Relaxed structures: AgNbO3/CaSnO3 on KTaO3(001)

Each layer is strained to the substrate's lattice, and an alloy is one ordered cell. In a superlattice, the layers' middles were held while the interfaces relaxed.

Bulk AgNbO3, strained in its (001) plane, started from a⁻a⁻c⁻ tilts (AgNbO3), relaxed in r2SCAN:
{"group": "C2/c", "cell": {"a": 9.563, "b": 5.643, "c": 5.643, "beta": 125.54}, "sites": [["Ag", "4e", 0, 0.2527, 0.75], ["Nb", "4d", 0.25, 0.25, 0.5], ["O", "4e", 0, 0.183, 0.25], ["O", "8f", 0.2167, 0.4871, 0.7297]]}

A superlattice of the two layers (11 Ag, 13 Ca, 11 Nb, 72 O and 13 Sn atoms), relaxed in r2SCAN:
120
Lattice="5.643 0 0 0 5.643 0 0 0 46.9062" pbc="T T T"
Sn 2.827 2.79 0.007
Nb 5.616 5.608 0.033
O 3.994 1.028 0.223
O 4.558 3.902 0.218
Ag 0.011 2.707 1.94
O 0.397 5.642 1.942
O 2.402 2.813 1.981
Ag 2.796 5.521 1.953
O 4.389 1.531 3.626
O 4.1 4.355 3.626
Nb 2.848 2.574 3.874
Nb 5.624 5.404 3.906
O 1.594 1.212 4.173
O 1.237 4.048 4.167
O 5.264 0.035 5.832
O 3.195 2.858 5.831
Ag 0.018 2.72 5.858
Ag 2.799 5.539 5.862
O 1.41 1.412 7.507
O 1.412 4.233 7.507
Nb 0 0 7.775
Nb 2.821 2.821 7.775
O 4.231 1.41 8.044
O 4.233 4.231 8.044
O 0.391 0 9.719
O 2.43 2.822 9.719
Ag 5.622 2.82 9.719
Ag 2.843 5.641 9.719
O 4.231 1.41 11.395
O 4.233 4.231 11.395
Nb 0 0 11.663
Nb 2.821 2.821 11.663
O 1.41 1.412 11.931
O 1.412 4.233 11.931
Ag 2.8 0.002 13.607
O 5.252 0 13.607
Ag 0.021 2.823 13.607
O 3.213 2.821 13.607
O 1.54 1.268 15.265
O 1.276 4.087 15.282
Nb 0.017 0.199 15.547
Nb 2.803 3.019 15.541
O 4.39 1.554 15.816
O 4.068 4.372 15.815
Ag 2.802 0.087 17.44
O 2.439 2.721 17.486
Ag 0.036 2.883 17.46
O 0.371 5.58 17.486
O 4.408 4.004 19.1
O 4.049 1.145 19.212
Nb 5.619 0.137 19.438
Nb 2.867 2.991 19.416
O 1.269 1.47 19.74
O 1.674 4.401 19.739
O 3.261 2.669 21.3
O 5.175 5.433 21.315
Ca 2.804 0.294 21.41
Ag 0.032 2.944 21.448
O 1.219 1.613 22.915
O 1.811 4.569 23.002
Sn 2.838 2.827 23.339
Sn 0.048 5.591 23.331
O 4.001 1.141 23.66
O 4.495 3.992 23.817
O 0.586 0.206 25.304
Ca 5.59 2.531 25.304
O 2.25 3.007 25.303
Ca 2.9 5.374 25.258
O 3.968 1.137 26.824
O 4.526 3.944 26.861
Sn 2.83 2.813 27.267
Sn 0.007 5.631 27.266
O 1.145 1.664 27.691
O 1.692 4.486 27.693
Ca 2.758 0.265 29.23
O 3.408 2.596 29.235
Ca 0.066 3.087 29.223
O 5.062 5.427 29.233
O 1.134 1.679 30.779
O 1.688 4.5 30.779
Sn 0 0 31.199
Sn 2.821 2.821 31.199
O 3.955 1.143 31.619
O 4.509 3.964 31.619
O 0.583 0.216 33.162
Ca 5.58 2.55 33.162
O 2.238 3.037 33.162
Ca 2.884 5.372 33.162
O 3.955 1.143 34.705
O 4.509 3.964 34.705
Sn 0 0 35.126
Sn 2.821 2.821 35.126
O 1.134 1.679 35.546
O 1.688 4.5 35.546
Ca 2.759 0.271 37.089
O 3.405 2.606 37.089
Ca 0.063 3.093 37.089
O 5.06 5.427 37.089
O 1.132 1.672 38.635
O 1.689 4.494 38.636
Sn 2.821 2.812 39.053
Sn 5.642 5.634 39.052
O 3.956 1.134 39.48
O 4.507 3.957 39.483
O 0.583 0.195 41.018
Ca 5.577 2.531 41.023
O 2.239 3.016 41.02
Ca 2.885 5.351 41.019
O 3.952 1.105 42.575
O 4.512 3.929 42.589
Sn 2.812 2.784 42.982
Sn 0.007 5.61 42.978
O 1.123 1.653 43.403
O 1.694 4.474 43.401
O 3.373 2.573 44.946
Ca 2.771 0.202 44.974
Ca 0.048 3.039 44.976
O 5.128 5.432 44.966
O 1.19 1.474 46.483
O 1.571 4.364 46.462
